Relaxed structures from a DFT study of SiBrN(CH3)2 adsorbed on Mo/Si-terminated tetragonal MoSi2(110)

They can include metastable forms and reference structures, such as a clean host or a free molecule. Learned potentials proposed many of the starting structures, and made any amorphous part.

A slab (BrC2H6Mo28NSi57), relaxed in rev-vdW-DF2 with the first 42 atoms held:
95
Lattice="12.0174 0 0 -6.0044 10.4182 0 0 0 25" pbc="T T F"
Si 10.746 0.245 6
Mo 8.155 0.744 6
Si 5.564 1.243 6
Si 3.021 1.733 6
Mo 0.43 2.232 6
Si 9.857 2.732 6
Si 7.314 3.222 6
Mo 4.723 3.721 6
Si 2.132 4.22 6
Si -0.411 4.71 6
Mo -3.002 5.209 6
Si 6.424 5.708 6
Si 3.881 6.198 6
Mo 1.29 6.697 6
Si -1.301 7.197 6
Si -3.844 7.686 6
Mo 5.583 8.186 6
Si 2.992 8.685 6
Si 0.449 9.175 6
Mo -2.142 9.674 6
Si -4.733 10.173 6
Mo 0 0 8.274
Si 9.426 0.499 8.274
Si 6.884 0.989 8.274
Mo 4.293 1.488 8.274
Si 1.702 1.988 8.274
Si -0.841 2.477 8.274
Mo 8.585 2.977 8.274
Si 5.994 3.476 8.274
Si 3.451 3.966 8.274
Mo 0.86 4.465 8.274
Si -1.731 4.964 8.274
Si 7.744 5.454 8.274
Mo 5.153 5.953 8.274
Si 2.562 6.452 8.274
Si 0.019 6.942 8.274
Mo -2.572 7.441 8.274
Si 6.854 7.941 8.274
Si 4.312 8.431 8.274
Mo 1.721 8.93 8.274
Si -0.871 9.429 8.274
Si -3.413 9.919 8.274
Mo 8.155 0.743 10.516
Mo 0.434 2.227 10.507
Mo 4.721 3.718 10.507
Mo 1.287 6.697 10.508
Mo 5.582 8.189 10.51
Mo -2.139 9.688 10.498
Si 10.743 0.245 10.566
Si 5.57 1.242 10.566
Si 3.021 1.732 10.562
Si 9.856 2.719 10.593
Si 7.31 3.211 10.594
Si 2.145 4.215 10.554
Si -0.398 4.703 10.551
Mo 9.013 5.196 10.62
Si 6.411 5.711 10.552
Si 3.868 6.202 10.555
Si -1.299 7.207 10.588
Si -3.841 7.698 10.587
Si 2.992 8.682 10.559
Si 0.442 9.172 10.556
Si -4.73 10.171 10.56
Mo 0.003 0 12.715
Mo 4.29 1.482 12.712
Mo 0.899 4.447 12.697
Mo 5.115 5.969 12.699
Mo -2.561 7.497 12.746
Mo 1.716 8.923 12.702
Si 9.399 0.479 12.816
Si 6.906 0.965 12.819
Si 1.688 1.98 12.813
Si -0.787 2.463 12.801
Mo 8.574 2.911 12.817
Si 5.937 3.479 12.808
Si 3.48 3.965 12.824
Si 2.533 6.448 12.816
Si 0.065 6.943 12.844
Si 6.813 7.96 12.836
Si 4.322 8.438 12.806
Si -0.886 9.436 12.793
Si -3.396 9.92 12.793
Si -1.575 4.97 12.863
Si 7.604 5.514 12.862
Si 8.992 5.075 14.625
N 8.667 3.369 15.158
H -1.281 2.937 15.415
H 6.586 3.723 15.428
H 9.622 1.629 15.907
H 7.148 2.098 15.916
C 9.772 2.72 15.898
C 7.407 3.169 15.906
Br -2.786 6.335 16.528
H 9.808 3.092 16.937
H 7.515 3.527 16.945

A slab (BrC2H6Mo28NSi57), relaxed in rev-vdW-DF2 with the first 42 atoms held:
95
Lattice="12.0174 0 0 -6.0044 10.4182 0 0 0 25" pbc="T T F"
Si 10.746 0.245 6
Mo 8.155 0.744 6
Si 5.564 1.243 6
Si 3.021 1.733 6
Mo 0.43 2.232 6
Si 9.857 2.732 6
Si 7.314 3.222 6
Mo 4.723 3.721 6
Si 2.132 4.22 6
Si -0.411 4.71 6
Mo -3.002 5.209 6
Si 6.424 5.708 6
Si 3.881 6.198 6
Mo 1.29 6.697 6
Si -1.301 7.197 6
Si -3.844 7.686 6
Mo 5.583 8.186 6
Si 2.992 8.685 6
Si 0.449 9.175 6
Mo -2.142 9.674 6
Si -4.733 10.173 6
Mo 0 0 8.274
Si 9.426 0.499 8.274
Si 6.884 0.989 8.274
Mo 4.293 1.488 8.274
Si 1.702 1.988 8.274
Si -0.841 2.477 8.274
Mo 8.585 2.977 8.274
Si 5.994 3.476 8.274
Si 3.451 3.966 8.274
Mo 0.86 4.465 8.274
Si -1.731 4.964 8.274
Si 7.744 5.454 8.274
Mo 5.153 5.953 8.274
Si 2.562 6.452 8.274
Si 0.019 6.942 8.274
Mo -2.572 7.441 8.274
Si 6.854 7.941 8.274
Si 4.312 8.431 8.274
Mo 1.721 8.93 8.274
Si -0.871 9.429 8.274
Si -3.413 9.919 8.274
Si 10.764 0.24 10.54
Si 5.547 1.25 10.54
Mo 0.429 2.233 10.507
Mo 4.72 3.725 10.509
Mo -3.002 5.214 10.513
Mo 1.29 6.691 10.509
Mo 5.585 8.182 10.509
Mo -2.14 9.673 10.508
Mo 8.155 0.745 10.616
Si 3.006 1.739 10.553
Si 9.857 2.744 10.597
Si 7.318 3.235 10.597
Si 2.132 4.22 10.56
Si -0.418 4.71 10.562
Si 6.428 5.708 10.564
Si 3.879 6.2 10.563
Si -1.294 7.198 10.56
Si -3.843 7.688 10.56
Si 2.992 8.669 10.593
Si 0.445 9.162 10.593
Si -4.718 10.167 10.553
Mo 4.253 1.507 12.694
Mo 0.861 4.463 12.708
Mo 5.152 5.954 12.715
Mo -2.57 7.448 12.707
Mo -5.965 10.4 12.695
Si 9.589 0.452 12.819
Si 6.713 1.004 12.82
Si 1.672 1.986 12.82
Si -0.786 2.477 12.817
Mo 8.601 3.055 12.813
Si 5.942 3.496 12.815
Si 3.464 3.974 12.814
Si -1.746 4.988 12.816
Si 7.767 5.473 12.813
Si 2.541 6.435 12.805
Si 0.033 6.919 12.806
Si 6.844 7.933 12.807
Si 4.36 8.408 12.838
Mo 1.706 8.857 12.779
Si -0.923 9.428 12.841
Si -3.384 9.924 12.815
Si 8.176 0.855 14.527
N 8.483 2.446 15.285
H 10.563 2.084 15.509
H 6.418 2.887 15.503
Br 1.786 9.263 15.736
C 9.753 2.628 16.016
C 7.371 3.09 16.013
H -2.004 3.698 16.044
H 7.529 4.18 16.042
H 7.31 2.709 17.048
H 9.664 2.254 17.051

A slab (BrC2H6Mo28NSi57), relaxed in rev-vdW-DF2 with the first 42 atoms held:
95
Lattice="12.0174 0 0 -6.0044 10.4182 0 0 0 25" pbc="T T F"
Si 10.746 0.245 6
Mo 8.155 0.744 6
Si 5.564 1.243 6
Si 3.021 1.733 6
Mo 0.43 2.232 6
Si 9.857 2.732 6
Si 7.314 3.222 6
Mo 4.723 3.721 6
Si 2.132 4.22 6
Si -0.411 4.71 6
Mo -3.002 5.209 6
Si 6.424 5.708 6
Si 3.881 6.198 6
Mo 1.29 6.697 6
Si -1.301 7.197 6
Si -3.844 7.686 6
Mo 5.583 8.186 6
Si 2.992 8.685 6
Si 0.449 9.175 6
Mo -2.142 9.674 6
Si -4.733 10.173 6
Mo 0 0 8.274
Si 9.426 0.499 8.274
Si 6.884 0.989 8.274
Mo 4.293 1.488 8.274
Si 1.702 1.988 8.274
Si -0.841 2.477 8.274
Mo 8.585 2.977 8.274
Si 5.994 3.476 8.274
Si 3.451 3.966 8.274
Mo 0.86 4.465 8.274
Si -1.731 4.964 8.274
Si 7.744 5.454 8.274
Mo 5.153 5.953 8.274
Si 2.562 6.452 8.274
Si 0.019 6.942 8.274
Mo -2.572 7.441 8.274
Si 6.854 7.941 8.274
Si 4.312 8.431 8.274
Mo 1.721 8.93 8.274
Si -0.871 9.429 8.274
Si -3.413 9.919 8.274
Mo 8.153 0.73 10.498
Mo 0.431 2.229 10.51
Mo 4.726 3.721 10.508
Mo 1.292 6.7 10.507
Mo 5.579 8.191 10.507
Mo -2.142 9.675 10.516
Si 10.743 0.247 10.56
Si 5.571 1.246 10.556
Si 3.021 1.736 10.559
Si 9.854 2.719 10.587
Si 7.312 3.211 10.588
Si 2.145 4.215 10.555
Si -0.397 4.707 10.552
Mo -3 5.222 10.619
Si 6.411 5.714 10.551
Si 3.868 6.203 10.554
Si -1.297 7.207 10.594
Si -3.843 7.699 10.593
Si 2.992 8.686 10.562
Si 0.443 9.175 10.566
Si -4.73 10.173 10.566
Mo 12.015 -0.001 12.715
Mo 4.297 1.495 12.702
Mo 8.574 2.92 12.747
Mo 0.898 4.449 12.699
Mo 5.114 5.971 12.697
Mo 1.723 8.935 12.712
Si 9.409 0.498 12.793
Si 6.899 0.981 12.792
Si 1.692 1.98 12.806
Si -0.8 2.458 12.836
Si 5.948 3.475 12.844
Si 3.48 3.97 12.816
Si 2.533 6.452 12.824
Si 0.076 6.938 12.808
Mo -2.56 7.506 12.818
Si 6.8 7.954 12.802
Si 4.325 8.438 12.813
Si -0.893 9.452 12.819
Si -3.386 9.939 12.816
Si -1.591 4.903 12.862
Si 7.588 5.448 12.864
Si -2.978 5.341 14.625
N -2.649 7.045 15.16
H -0.569 6.681 15.426
H 7.302 7.484 15.419
C -1.387 7.24 15.905
C -3.749 7.698 15.901
H -1.122 8.31 15.915
H -3.595 8.789 15.91
Br 8.795 4.086 16.531
H -1.496 6.883 16.944
H -3.785 7.327 16.94

A slab (BrC2H6Mo28NSi57), relaxed in rev-vdW-DF2 with the first 42 atoms held:
95
Lattice="12.0174 0 0 -6.0044 10.4182 0 0 0 25" pbc="T T F"
Si 10.746 0.245 6
Mo 8.155 0.744 6
Si 5.564 1.243 6
Si 3.021 1.733 6
Mo 0.43 2.232 6
Si 9.857 2.732 6
Si 7.314 3.222 6
Mo 4.723 3.721 6
Si 2.132 4.22 6
Si -0.411 4.71 6
Mo -3.002 5.209 6
Si 6.424 5.708 6
Si 3.881 6.198 6
Mo 1.29 6.697 6
Si -1.301 7.197 6
Si -3.844 7.686 6
Mo 5.583 8.186 6
Si 2.992 8.685 6
Si 0.449 9.175 6
Mo -2.142 9.674 6
Si -4.733 10.173 6
Mo 0 0 8.274
Si 9.426 0.499 8.274
Si 6.884 0.989 8.274
Mo 4.293 1.488 8.274
Si 1.702 1.988 8.274
Si -0.841 2.477 8.274
Mo 8.585 2.977 8.274
Si 5.994 3.476 8.274
Si 3.451 3.966 8.274
Mo 0.86 4.465 8.274
Si -1.731 4.964 8.274
Si 7.744 5.454 8.274
Mo 5.153 5.953 8.274
Si 2.562 6.452 8.274
Si 0.019 6.942 8.274
Mo -2.572 7.441 8.274
Si 6.854 7.941 8.274
Si 4.312 8.431 8.274
Mo 1.721 8.93 8.274
Si -0.871 9.429 8.274
Si -3.413 9.919 8.274
Mo 8.155 0.757 10.522
Mo 0.434 2.235 10.519
Mo 4.725 3.719 10.51
Si -0.387 4.715 10.548
Si 6.408 5.713 10.54
Mo 1.295 6.696 10.517
Mo 5.576 8.188 10.508
Mo -2.146 9.662 10.527
Si 10.741 0.245 10.571
Si 5.564 1.24 10.568
Si 3.021 1.727 10.571
Si 9.858 2.725 10.581
Si 7.308 3.217 10.581
Si 2.149 4.215 10.566
Mo -2.993 5.216 10.554
Si 3.872 6.2 10.565
Si -1.294 7.199 10.59
Si -3.857 7.693 10.56
Si 2.993 8.692 10.562
Si 0.445 9.177 10.568
Si -4.734 10.175 10.574
Mo 0 0 12.724
Mo 4.287 1.47 12.721
Mo 0.887 4.468 12.723
Si 7.665 5.49 12.738
Mo 5.143 5.961 12.707
Mo 1.725 8.939 12.71
Si 9.387 0.505 12.834
Si 6.899 0.971 12.822
Si 1.687 1.991 12.832
Si -0.799 2.434 12.828
Mo 8.564 2.989 12.781
Si 5.947 3.466 12.822
Si 3.494 3.953 12.83
Si -1.643 4.854 12.752
Si 2.542 6.468 12.826
Si 0.068 6.966 12.845
Mo -2.594 7.423 12.793
Si 6.804 7.95 12.836
Si 4.325 8.432 12.816
Si -0.894 9.427 12.842
Si -3.394 9.898 12.838
Si -2.148 6.026 14.796
H 0.863 4.823 15.127
Br 8.666 3.856 15.417
H -0.503 3.838 15.782
C 0.062 4.767 15.928
N -0.8 5.926 15.877
H 0.746 7.38 16.008
H -0.903 7.986 16.317
C -0.228 7.132 16.471
H 0.601 4.708 16.889
H -0.075 6.993 17.555

A slab (BrC2H6Mo28NSi57), relaxed in rev-vdW-DF2 with the first 42 atoms held:
95
Lattice="12.0174 0 0 -6.0044 10.4182 0 0 0 25" pbc="T T F"
Si 10.746 0.245 6
Mo 8.155 0.744 6
Si 5.564 1.243 6
Si 3.021 1.733 6
Mo 0.43 2.232 6
Si 9.857 2.732 6
Si 7.314 3.222 6
Mo 4.723 3.721 6
Si 2.132 4.22 6
Si -0.411 4.71 6
Mo -3.002 5.209 6
Si 6.424 5.708 6
Si 3.881 6.198 6
Mo 1.29 6.697 6
Si -1.301 7.197 6
Si -3.844 7.686 6
Mo 5.583 8.186 6
Si 2.992 8.685 6
Si 0.449 9.175 6
Mo -2.142 9.674 6
Si -4.733 10.173 6
Mo 0 0 8.274
Si 9.426 0.499 8.274
Si 6.884 0.989 8.274
Mo 4.293 1.488 8.274
Si 1.702 1.988 8.274
Si -0.841 2.477 8.274
Mo 8.585 2.977 8.274
Si 5.994 3.476 8.274
Si 3.451 3.966 8.274
Mo 0.86 4.465 8.274
Si -1.731 4.964 8.274
Si 7.744 5.454 8.274
Mo 5.153 5.953 8.274
Si 2.562 6.452 8.274
Si 0.019 6.942 8.274
Mo -2.572 7.441 8.274
Si 6.854 7.941 8.274
Si 4.312 8.431 8.274
Mo 1.721 8.93 8.274
Si -0.871 9.429 8.274
Si -3.413 9.919 8.274
Mo 8.155 0.741 10.524
Mo 0.43 2.232 10.489
Mo 4.725 3.723 10.523
Si -0.427 4.702 10.547
Mo 9.011 5.215 10.506
Mo -2.137 9.668 10.506
Si -4.717 10.182 10.545
Si 10.749 0.264 10.553
Si 5.57 1.242 10.558
Si 3.023 1.723 10.555
Si 9.852 2.741 10.556
Si 7.307 3.224 10.565
Si 2.127 4.202 10.553
Si 6.425 5.703 10.582
Si 3.888 6.201 10.616
Mo 1.295 6.705 10.562
Si -1.296 7.194 10.575
Si -3.846 7.688 10.566
Mo 5.58 8.181 10.55
Si 2.99 8.682 10.616
Si 0.451 9.178 10.582
Mo 0.058 0.062 12.688
Mo 4.305 1.476 12.707
Mo 8.572 2.986 12.712
Mo 0.795 4.401 12.693
Mo -2.575 7.444 12.714
Si 9.414 0.563 12.833
Si 6.892 0.997 12.811
Si 1.703 2.01 12.792
Si -0.849 2.451 12.788
Si 5.974 3.477 12.83
Si 3.468 3.893 12.813
Si -1.776 4.969 12.807
Si 7.76 5.454 12.828
Mo 5.143 5.918 12.815
Si 2.431 6.198 12.826
Si 6.877 7.963 12.828
Si 4.446 8.674 12.826
Mo 1.718 8.977 12.806
Si -0.895 9.432 12.817
Si -3.38 9.92 12.806
Si -0.007 6.909 12.864
Si 3.436 7.443 14.384
N 4.607 6.386 15.239
H 3.198 4.81 15.468
H 6.033 7.936 15.509
Br 2.018 8.726 15.785
C 4.05 5.251 16.004
C 5.672 7.037 16.028
H 4.824 4.479 16.133
H 6.514 6.337 16.149
H 3.708 5.588 16.999
H 5.296 7.323 17.026
